Relaxed surfaces of Ti3Pt7Cu4 (Cmmm)

Miller indices refer to the conventional cell with roughly a = 3.9 Å, b = 25.9 Å, c = 3.9 Å. A slab's termination, or an adsorbate's site, needn't be the most stable one. Unless it was free, the lattice is the bulk crystal's, which may come from another functional.

A (010) slab (4 Cu, 7 Pt and 3 Ti atoms), relaxed in RPBE:
14
Lattice="3.9177 0 0 0 3.9381 0 0 0 26.4474" pbc="T T F"
Cu 1.959 0 7.392
Cu 0 1.969 7.391
Ti 0 0 9.226
Pt 1.959 1.969 9.185
Pt 1.959 0 11.206
Pt 0 1.969 11.207
Ti 0 0 13.224
Pt 1.959 1.969 13.224
Pt 1.959 0 15.242
Pt 0 1.969 15.241
Ti 0 0 17.221
Pt 1.959 1.969 17.263
Cu 1.959 0 19.056
Cu 0 1.969 19.056

A (010) slab with H added as an adsorbate (16 Cu, 1 H, 28 Pt and 12 Ti atoms), relaxed in RPBE with the first 32 atoms held:
57
Lattice="0 7.8762 0 -7.8354 -3.9381 0 0 0 26.4474" pbc="T T F"
Cu -3.918 -1.969 6.141
Cu -5.877 0 6.142
Cu -1.959 0 6.142
Cu -3.918 1.969 6.141
Cu 0 1.969 6.141
Cu -5.877 3.938 6.142
Cu -1.959 3.938 6.142
Cu 0 5.907 6.141
Pt -5.877 -1.969 7.935
Pt -5.877 1.969 7.935
Pt -1.959 1.969 7.935
Pt -1.959 5.907 7.935
Ti -3.918 0 7.976
Ti 0 0 7.976
Ti -3.918 3.938 7.976
Ti 0 3.938 7.976
Pt -3.918 -1.969 9.957
Pt -5.877 0 9.956
Pt -1.959 0 9.956
Pt -3.918 1.969 9.957
Pt 0 1.969 9.957
Pt -5.877 3.938 9.956
Pt -1.959 3.938 9.956
Pt 0 5.907 9.957
Pt -5.877 -1.969 11.974
Ti -3.918 0 11.974
Ti 0 0 11.974
Pt -5.877 1.969 11.974
Pt -1.959 1.969 11.974
Ti -3.918 3.938 11.974
Ti 0 3.938 11.974
Pt -1.959 5.907 11.974
Pt -3.918 -1.969 13.984
Pt -5.88 0 13.988
Pt -1.957 0 13.986
Pt -3.918 1.969 13.984
Pt 0 1.973 13.988
Pt -5.878 3.938 13.986
Pt -1.955 3.938 13.988
Pt 0 5.903 13.988
Pt -5.875 -1.968 15.992
Ti -3.91 0 15.972
Ti 0 0 15.974
Pt -5.875 1.968 15.992
Pt -1.96 1.97 15.992
Ti -3.925 3.938 15.972
Ti 0 3.938 16.039
Pt -1.96 5.906 15.992
Cu -3.918 -1.969 17.802
Cu -5.815 0 17.8
Cu -1.936 0 17.808
Cu 0 1.908 17.804
Cu -3.918 1.969 17.802
Cu -5.9 3.938 17.808
Cu -2.02 3.938 17.8
Cu 0 5.969 17.804
H 0 3.938 18.057

A (010) slab with CO added as an adsorbate (1 C, 16 Cu, 1 O, 28 Pt and 12 Ti atoms), relaxed in RPBE with the first 32 atoms held:
58
Lattice="0 7.8762 0 -7.8354 -3.9381 0 0 0 26.4474" pbc="T T F"
Cu -3.918 -1.969 6.141
Cu -5.877 0 6.142
Cu -1.959 0 6.142
Cu -3.918 1.969 6.141
Cu 0 1.969 6.141
Cu -5.877 3.938 6.142
Cu -1.959 3.938 6.142
Cu 0 5.907 6.141
Pt -5.877 -1.969 7.935
Pt -5.877 1.969 7.935
Pt -1.959 1.969 7.935
Pt -1.959 5.907 7.935
Ti -3.918 0 7.976
Ti 0 0 7.976
Ti -3.918 3.938 7.976
Ti 0 3.938 7.976
Pt -3.918 -1.969 9.957
Pt -5.877 0 9.956
Pt -1.959 0 9.956
Pt -3.918 1.969 9.957
Pt 0 1.969 9.957
Pt -5.877 3.938 9.956
Pt -1.959 3.938 9.956
Pt 0 5.907 9.957
Pt -5.877 -1.969 11.974
Ti -3.918 0 11.974
Ti 0 0 11.974
Pt -5.877 1.969 11.974
Pt -1.959 1.969 11.974
Ti -3.918 3.938 11.974
Ti 0 3.938 11.974
Pt -1.959 5.907 11.974
Pt -3.918 -1.97 13.987
Pt -5.882 -0.001 13.984
Pt -1.954 -0.001 13.981
Pt -3.918 1.968 13.987
Pt -0.001 1.959 13.982
Pt -5.883 3.937 13.981
Pt -1.955 3.937 13.984
Pt -0.001 5.915 13.982
Ti -3.952 -0.002 15.947
Ti -3.885 3.936 15.947
Ti -0.001 3.936 15.931
Pt -5.884 -1.979 15.988
Pt -5.884 1.975 15.988
Pt -1.954 1.959 15.988
Pt -1.954 5.913 15.988
Ti -0.001 7.874 16.196
Cu -5.855 -0.001 17.806
Cu -2.19 -0.002 17.807
Cu -3.918 1.967 17.797
Cu -0.001 2.235 17.833
Cu -5.647 3.936 17.807
Cu -1.984 3.937 17.806
Cu -0.001 5.637 17.833
Cu -3.919 5.905 17.797
C -0.001 -0.001 18.314
O 0 0 19.534

A (010) slab with CO added as an adsorbate (1 C, 16 Cu, 1 O, 28 Pt and 12 Ti atoms), relaxed in RPBE with the first 32 atoms held:
58
Lattice="0 7.8762 0 -7.8354 -3.9381 0 0 0 26.4474" pbc="T T F"
Cu -3.918 -1.969 6.141
Cu -5.877 0 6.142
Cu -1.959 0 6.142
Cu -3.918 1.969 6.141
Cu 0 1.969 6.141
Cu -5.877 3.938 6.142
Cu -1.959 3.938 6.142
Cu 0 5.907 6.141
Pt -5.877 -1.969 7.935
Pt -5.877 1.969 7.935
Pt -1.959 1.969 7.935
Pt -1.959 5.907 7.935
Ti -3.918 0 7.976
Ti 0 0 7.976
Ti -3.918 3.938 7.976
Ti 0 3.938 7.976
Pt -3.918 -1.969 9.957
Pt -5.877 0 9.956
Pt -1.959 0 9.956
Pt -3.918 1.969 9.957
Pt 0 1.969 9.957
Pt -5.877 3.938 9.956
Pt -1.959 3.938 9.956
Pt 0 5.907 9.957
Pt -5.877 -1.969 11.974
Ti -3.918 0 11.974
Ti 0 0 11.974
Pt -5.877 1.969 11.974
Pt -1.959 1.969 11.974
Ti -3.918 3.938 11.974
Ti 0 3.938 11.974
Pt -1.959 5.907 11.974
Pt -7.834 -1.97 13.991
Pt -5.876 0 14.007
Pt -1.96 0 13.987
Pt -7.834 1.97 13.991
Pt -3.918 1.97 13.992
Pt -5.877 3.938 13.982
Pt -1.956 3.938 13.988
Pt -3.918 5.906 13.992
Pt -5.879 -2.011 16.015
Ti -7.83 0 15.971
Ti -3.936 0 15.968
Ti -0.018 0 15.966
Pt -5.879 2.011 16.015
Pt -1.952 1.962 16.008
Ti -3.9 3.938 15.97
Pt -1.952 5.914 16.008
Cu -7.829 -1.885 17.804
Cu -3.92 -1.946 17.8
Cu -5.882 0 17.797
Cu -2.06 0 17.801
Cu -7.829 1.884 17.804
Cu -3.92 1.946 17.8
Cu -1.914 3.938 17.809
Cu -5.833 3.938 17.923
C -6.042 3.94 19.761
O -6.107 3.939 20.914
